Relaxed crystal structures

YBiCr2O8 (F222), relaxed in r2SCAN+U:
{"group": "F222", "cell": {"a": 6.331, "b": 10.079, "c": 10.276}, "sites": [["Y", "4a", 0, 0, 0], ["Bi", "4c", 0.25, 0.25, 0.25], ["Cr", "4b", 0, 0, 0.5], ["Cr", "4d", 0.25, 0.25, 0.75], ["O", "16k", 0.081, 0.1597, 0.8431], ["O", "16k", 0.1753, 0.093, 0.4148]]}

FeCr2O8 (C2/m), relaxed in r2SCAN+U:
{"group": "C2/m", "cell": {"a": 8.901, "b": 5.399, "c": 6.181, "beta": 89.85}, "sites": [["Fe", "2a", 0, 0, 0], ["Cr", "4i", 0.3634, 0, 0.2437], ["O", "4i", 0.2269, 0, 0.0702], ["O", "4i", 0.3033, 0, 0.4818], ["O", "8j", -0.0297, 0.2422, 0.2108]]}

LiFeCr2O8 (C2/m), relaxed in r2SCAN+U:
{"group": "C2/m", "cell": {"a": 8.324, "b": 5.49, "c": 6.264, "beta": 88.73}, "sites": [["Li", "2c", 0, 0, 0.5], ["Fe", "2a", 0, 0, 0], ["Cr", "4i", 0.3574, 0, 0.2451], ["O", "4i", 0.2365, 0, 0.0431], ["O", "4i", 0.2544, 0, 0.4604], ["O", "8j", -0.0279, 0.2481, 0.2334]]}

CrAs2O7 (P1), relaxed in r2SCAN+U:
{"group": "P1", "cell": {"a": 4.668, "b": 5.109, "c": 5.204, "alpha": 99.51, "beta": 98.25, "gamma": 99.13}, "sites": [["Cr", "1a", 0, 0, 0], ["As", "1a", 0.4028, 0.5689, 0.8502], ["As", "1a", 0.5886, 0.1411, 0.4391], ["O", "1a", 0.1403, 0.7484, 0.769], ["O", "1a", 0.2658, 0.3011, 0.9732], ["O", "1a", 0.2787, 0.9297, 0.2801], ["O", "1a", 0.489, 0.4537, 0.544], ["O", "1a", 0.703, 0.031, 0.712], ["O", "1a", 0.7197, 0.713, 0.0585], ["O", "1a", 0.847, 0.2258, 0.2604]]}

CoCr2O8 (P-1), relaxed in r2SCAN+U:
{"group": "P-1", "cell": {"a": 4.836, "b": 5.093, "c": 6.64, "alpha": 89.26, "beta": 84.05, "gamma": 63.4}, "sites": [["Co", "1a", 0, 0, 0], ["Cr", "2i", 0.3995, 0.3439, 0.7796], ["O", "2i", 0.2231, 0.2168, 0.9499], ["O", "2i", 0.2104, 0.8516, 0.2255], ["O", "2i", 0.3029, 0.7002, 0.8397], ["O", "2i", 0.3141, 0.3192, 0.563]]}

CrAs2O7 (P1), relaxed in r2SCANh:
{"group": "P1", "cell": {"a": 4.648, "b": 5.097, "c": 5.19, "alpha": 99.54, "beta": 98.18, "gamma": 99.07}, "sites": [["Cr", "1a", 0, 0, 0], ["As", "1a", 0.4027, 0.5676, 0.8512], ["As", "1a", 0.5878, 0.14, 0.4393], ["O", "1a", 0.141, 0.7477, 0.7721], ["O", "1a", 0.2636, 0.3003, 0.9728], ["O", "1a", 0.2775, 0.931, 0.2807], ["O", "1a", 0.4885, 0.4511, 0.546], ["O", "1a", 0.7059, 0.0303, 0.7106], ["O", "1a", 0.7188, 0.7125, 0.0575], ["O", "1a", 0.8449, 0.2228, 0.2589]]}
